Relaxed structures from a DFT study of HF adsorbed on hydroxylated hexagonal La2O3(0001), with 10.0 OH per nm²

They can include metastable forms and reference structures, such as a clean host or a free molecule. Learned potentials proposed many of the starting structures, and made any amorphous part.

A slab (FH13La36O60), relaxed in r2SCAN+rVV10 with the first 45 atoms held:
110
Lattice="11.7859 0 0 -5.893 10.2069 0 0 0 29" pbc="T T F"
O 1.963 1.134 5
O 5.891 1.134 5
O 9.82 1.134 5
O -0.001 4.536 5
O 3.927 4.536 5
O 7.856 4.536 5
O -1.966 7.938 5
O 1.963 7.938 5
O 5.891 7.938 5
La -0.001 2.267 5.603
La 3.928 2.267 5.603
La 7.856 2.267 5.603
La -1.965 5.67 5.603
La 1.963 5.67 5.603
La 5.892 5.67 5.603
La -3.93 9.072 5.603
La -0.001 9.072 5.603
La 3.928 9.072 5.603
O 3.926 0 7.106
O 7.855 0 7.106
O 11.784 0 7.106
O 1.962 3.402 7.106
O 5.891 3.402 7.106
O 9.82 3.402 7.106
O -0.002 6.805 7.106
O 3.926 6.805 7.106
O 7.855 6.805 7.106
La 1.96 1.131 8.585
La 5.888 1.131 8.585
La 9.817 1.131 8.585
La -0.005 4.533 8.585
La 3.924 4.533 8.585
La 7.853 4.533 8.585
La -1.969 7.936 8.585
La 1.96 7.936 8.585
La 5.888 7.936 8.585
O -0.004 2.265 9.241
O 3.924 2.265 9.241
O 7.853 2.265 9.241
O -1.968 5.668 9.241
O 1.96 5.668 9.241
O 5.889 5.668 9.241
O -3.933 9.07 9.241
O -0.004 9.07 9.241
O 3.924 9.07 9.241
O 5.934 1.06 11.011
O 9.865 1.145 11.029
O 1.915 1.194 11.036
O 5.869 7.923 10.951
O 4.003 4.571 11.051
O 7.807 4.56 11.124
O -0.004 4.57 11.228
O -1.964 7.924 11.154
O 1.868 7.85 11.183
La 3.965 2.222 11.692
La 7.898 2.223 11.717
La -0.011 2.256 11.739
La 5.891 5.768 11.737
La -4.03 9.13 11.716
La -0.025 9.093 11.685
La 3.93 9.065 11.704
La -2.043 5.649 11.766
La 2.06 5.587 11.794
O 5.662 9.836 13.204
O 6.004 2.72 13.283
O 3.953 7.086 13.296
O -4.104 7.303 13.261
O 8.102 0.074 13.411
O 3.639 0.235 13.38
O 9.359 3.212 13.403
O 2.769 3.326 13.359
H 5.892 3.598 13.728
O 0.241 2.398 14.11
O -1.762 5.876 14.123
O -0.08 8.668 14.065
O 1.538 5.807 14.229
O 5.926 5.184 14.258
La 10.038 1.178 14.677
La 5.848 7.793 14.726
La 2.059 8.013 14.721
La -2.243 8.085 14.765
La 5.98 0.77 14.86
La 2.241 1.482 14.878
La 8.091 4.59 14.923
La 3.685 4.76 14.917
La -0.164 4.459 15.175
O -4.483 9.541 15.638
O 7.849 2.198 15.818
O 4.504 2.566 15.76
O 4.018 9.291 15.799
O 7.745 6.777 16.14
O -1.802 10.033 16.298
O 1.937 3.664 16.369
O 3.783 6.729 16.381
O -0.902 2.442 16.541
H -4.138 9.364 16.52
O -0.407 7.141 16.617
H 3.992 8.71 16.568
O 1.012 9.345 16.628
H 4.315 2.372 16.684
H 8.03 2.138 16.762
F -2.107 4.844 16.756
H 0.097 7.971 16.881
H -3.762 6.569 17.037
H -1.288 9.867 17.094
H -1.446 2.836 17.229
H 1.611 3.354 17.22
H 1.695 9.618 17.246
H 3.689 6.525 17.316
H -0.821 6.734 17.386

A slab (FH13La36O60), relaxed in r2SCAN+rVV10 with the first 45 atoms held:
110
Lattice="11.7859 0 0 -5.893 10.2069 0 0 0 29" pbc="T T F"
O 1.963 1.134 5
O 5.891 1.134 5
O 9.82 1.134 5
O -0.001 4.536 5
O 3.927 4.536 5
O 7.856 4.536 5
O -1.966 7.938 5
O 1.963 7.938 5
O 5.891 7.938 5
La -0.001 2.267 5.603
La 3.928 2.267 5.603
La 7.856 2.267 5.603
La -1.965 5.67 5.603
La 1.963 5.67 5.603
La 5.892 5.67 5.603
La -3.93 9.072 5.603
La -0.001 9.072 5.603
La 3.928 9.072 5.603
O 3.926 0 7.106
O 7.855 0 7.106
O 11.784 0 7.106
O 1.962 3.402 7.106
O 5.891 3.402 7.106
O 9.82 3.402 7.106
O -0.002 6.805 7.106
O 3.926 6.805 7.106
O 7.855 6.805 7.106
La 1.96 1.131 8.585
La 5.888 1.131 8.585
La 9.817 1.131 8.585
La -0.005 4.533 8.585
La 3.924 4.533 8.585
La 7.853 4.533 8.585
La -1.969 7.936 8.585
La 1.96 7.936 8.585
La 5.888 7.936 8.585
O -0.004 2.265 9.241
O 3.924 2.265 9.241
O 7.853 2.265 9.241
O -1.968 5.668 9.241
O 1.96 5.668 9.241
O 5.889 5.668 9.241
O -3.933 9.07 9.241
O -0.004 9.07 9.241
O 3.924 9.07 9.241
O 5.89 1.049 11.01
O 1.888 1.162 11.035
O 9.891 1.178 11.046
O 5.886 7.933 10.969
O 3.974 4.579 11.101
O 7.788 4.578 11.086
O -1.924 7.882 11.109
O 1.932 7.888 11.145
O -0.004 4.565 11.264
La 3.911 2.209 11.677
La 7.855 2.223 11.686
La 5.891 5.777 11.731
La -3.955 9.088 11.739
La -0.01 9.072 11.651
La 3.976 9.111 11.743
La 0.001 2.25 11.803
La -2.064 5.641 11.768
La 2.041 5.626 11.769
O 5.853 2.81 13.189
O 5.989 9.853 13.248
O 2.515 3.188 13.309
O -4.03 7.185 13.301
O 3.658 0.161 13.396
O 8.151 0.215 13.394
O 9.16 3.231 13.366
O 4.018 7.322 13.365
H 5.887 3.681 13.659
O 0.029 8.641 13.972
O -1.687 5.833 14.142
O 5.843 5.232 14.228
O 1.762 5.777 14.195
O -0.099 2.362 14.308
La 5.885 0.772 14.741
La 5.934 7.887 14.691
La 1.955 1.336 14.751
La 9.648 1.4 14.843
La 2.059 7.996 14.841
La 3.707 4.53 14.867
La 8.044 4.702 14.852
La -2.012 8.002 14.949
La -0.011 4.616 15.214
O 4.15 2.179 15.702
O 7.395 2.47 15.701
O -4.115 9.402 15.857
O 4.259 9.353 15.914
O 1.75 3.4 16.323
O 7.917 6.665 16.298
O 0.058 6.888 16.276
O -1.935 3.583 16.385
O 1.69 9.895 16.387
O 3.958 6.758 16.539
H 3.536 9.528 16.545
O -1.108 9.643 16.54
H 7.486 2.25 16.634
H 4.268 2.532 16.595
H -4.089 9.037 16.746
H 4.148 7.578 17.014
H 0.959 9.755 17.006
H -1.747 10.206 16.986
H 2.299 3.515 17.107
H 4.096 5.923 17.11
H -0.023 7.346 17.118
F 4.185 4.466 17.25
H 9.686 3.528 17.329
H 7.894 6.595 17.256

A slab (FH13La36O60), relaxed in r2SCAN+rVV10 with the first 45 atoms held:
110
Lattice="11.7859 0 0 -5.893 10.2069 0 0 0 29" pbc="T T F"
O 1.963 1.134 5
O 5.891 1.134 5
O 9.82 1.134 5
O -0.001 4.536 5
O 3.927 4.536 5
O 7.856 4.536 5
O -1.966 7.938 5
O 1.963 7.938 5
O 5.891 7.938 5
La -0.001 2.267 5.603
La 3.928 2.267 5.603
La 7.856 2.267 5.603
La -1.965 5.67 5.603
La 1.963 5.67 5.603
La 5.892 5.67 5.603
La -3.93 9.072 5.603
La -0.001 9.072 5.603
La 3.928 9.072 5.603
O 3.926 0 7.106
O 7.855 0 7.106
O 11.784 0 7.106
O 1.962 3.402 7.106
O 5.891 3.402 7.106
O 9.82 3.402 7.106
O -0.002 6.805 7.106
O 3.926 6.805 7.106
O 7.855 6.805 7.106
La 1.96 1.131 8.585
La 5.888 1.131 8.585
La 9.817 1.131 8.585
La -0.005 4.533 8.585
La 3.924 4.533 8.585
La 7.853 4.533 8.585
La -1.969 7.936 8.585
La 1.96 7.936 8.585
La 5.888 7.936 8.585
O -0.004 2.265 9.241
O 3.924 2.265 9.241
O 7.853 2.265 9.241
O -1.968 5.668 9.241
O 1.96 5.668 9.241
O 5.889 5.668 9.241
O -3.933 9.07 9.241
O -0.004 9.07 9.241
O 3.924 9.07 9.241
O 5.883 1.043 11.027
O 1.891 1.16 11.037
O 9.887 1.173 11.049
O 5.883 7.934 10.963
O 3.972 4.575 11.095
O 7.78 4.578 11.068
O -1.914 7.883 11.124
O 1.942 7.906 11.135
O 0 4.56 11.249
La 3.902 2.221 11.662
La 7.864 2.233 11.684
La 2.04 5.639 11.747
La 5.889 5.777 11.728
La -3.966 9.077 11.745
La -0.001 9.063 11.659
La -0.003 2.248 11.807
La -2.063 5.623 11.762
La 3.993 9.112 11.75
O 5.845 2.831 13.174
O 6.021 9.874 13.22
O 2.497 3.182 13.317
O 9.214 3.306 13.296
O -4.04 7.159 13.302
O 4.034 7.282 13.324
O 3.672 0.174 13.416
O 8.101 0.272 13.442
H 5.878 3.699 13.66
O 0.046 8.683 14.022
O 1.732 5.803 14.136
O -1.659 5.884 14.134
O 5.852 5.207 14.236
O -0.066 2.371 14.344
La 5.874 0.82 14.649
La 1.946 1.31 14.72
La 5.905 7.811 14.733
La 8.072 4.712 14.826
La 9.667 1.44 14.881
La 3.688 4.581 14.853
La -1.992 8.018 14.941
La 2.112 7.959 14.897
La -0.014 4.633 15.189
O 4.171 2.262 15.693
O 7.373 2.463 15.684
O 4.182 9.341 15.688
O -4.12 9.412 15.891
O 3.882 6.544 16.256
O 7.915 6.701 16.3
O 0.07 6.896 16.28
O 1.842 3.533 16.381
O -1.962 3.739 16.354
H 7.7 2.263 16.574
H 4.079 9.512 16.633
O -1.098 9.716 16.577
H 4.152 2.26 16.655
H -4.09 8.882 16.694
O 1.439 9.714 16.68
H 0.497 9.73 17.008
H 7.939 0.172 17.115
H 9.646 3.204 17.137
H -1.792 10.147 17.081
H 7.983 6.482 17.235
H 3.87 6.726 17.198
H 0.028 7.244 17.175
F 9.12 1.19 17.288
H 1.968 3.464 17.33

A slab (FH13La36O60), relaxed in r2SCAN+rVV10 with the first 45 atoms held:
110
Lattice="11.7859 0 0 -5.893 10.2069 0 0 0 29" pbc="T T F"
O 1.963 1.134 5
O 5.891 1.134 5
O 9.82 1.134 5
O -0.001 4.536 5
O 3.927 4.536 5
O 7.856 4.536 5
O -1.966 7.938 5
O 1.963 7.938 5
O 5.891 7.938 5
La -0.001 2.267 5.603
La 3.928 2.267 5.603
La 7.856 2.267 5.603
La -1.965 5.67 5.603
La 1.963 5.67 5.603
La 5.892 5.67 5.603
La -3.93 9.072 5.603
La -0.001 9.072 5.603
La 3.928 9.072 5.603
O 3.926 0 7.106
O 7.855 0 7.106
O 11.784 0 7.106
O 1.962 3.402 7.106
O 5.891 3.402 7.106
O 9.82 3.402 7.106
O -0.002 6.805 7.106
O 3.926 6.805 7.106
O 7.855 6.805 7.106
La 1.96 1.131 8.585
La 5.888 1.131 8.585
La 9.817 1.131 8.585
La -0.005 4.533 8.585
La 3.924 4.533 8.585
La 7.853 4.533 8.585
La -1.969 7.936 8.585
La 1.96 7.936 8.585
La 5.888 7.936 8.585
O -0.004 2.265 9.241
O 3.924 2.265 9.241
O 7.853 2.265 9.241
O -1.968 5.668 9.241
O 1.96 5.668 9.241
O 5.889 5.668 9.241
O -3.933 9.07 9.241
O -0.004 9.07 9.241
O 3.924 9.07 9.241
O 5.865 7.917 10.924
O 5.92 1.09 11.024
O 7.823 4.513 11.037
O 3.938 4.575 11.031
O 1.947 1.125 11.07
O 9.883 1.144 11.054
O -1.93 7.953 11.118
O 1.896 7.924 11.16
O -0.028 4.557 11.389
La 7.902 2.243 11.696
La 3.937 2.311 11.666
La 2.027 5.646 11.734
La 5.907 5.723 11.717
La -4.013 9.008 11.715
La -0.013 9.115 11.703
La 3.98 9.061 11.723
La 0.026 2.205 11.776
La -2.137 5.708 11.816
O 7.603 6.798 12.916
O 5.835 9.769 13.138
O 5.993 2.954 13.232
O 3.995 0.508 13.297
O 2.529 3.288 13.377
O 9.36 3.269 13.375
O 4.072 7.202 13.371
O 8.112 0.207 13.524
H -2.025 9.822 13.646
H 5.863 3.747 13.808
O 1.593 5.958 14.042
O -0.16 8.743 14.127
O 0.08 2.176 14.242
O -1.776 5.95 14.287
F -3.43 8.987 14.346
O 5.852 5.283 14.541
La 6.063 7.899 14.622
La 9.856 1.286 14.807
La -0.024 4.48 14.816
La 8.073 4.677 14.85
La 2.108 8.07 14.838
La 5.985 0.893 14.877
La 3.621 4.79 14.896
La 2.115 1.336 14.953
O 4.402 2.587 15.729
La -1.579 7.801 15.688
O 7.686 2.282 15.841
O 4.051 9.196 15.817
O -1.832 3.517 16.346
O 1.774 3.475 16.278
O -3.872 6.796 16.272
O -5.318 10.049 16.253
H 4.826 9.484 16.35
O -2.067 10.153 16.373
O 3.05 6.476 16.538
O 0.824 9.437 16.535
H 8.179 2.528 16.635
O 0.004 6.285 16.591
H 4.197 2.48 16.663
H 0.873 6.336 17.011
H -4.782 9.821 17.021
H 3.553 7.025 17.145
H 4.281 0.162 17.194
H 1.766 3.725 17.206
H -1.48 3.767 17.206
H 7.607 6.722 17.18
H 1.3 9.609 17.351
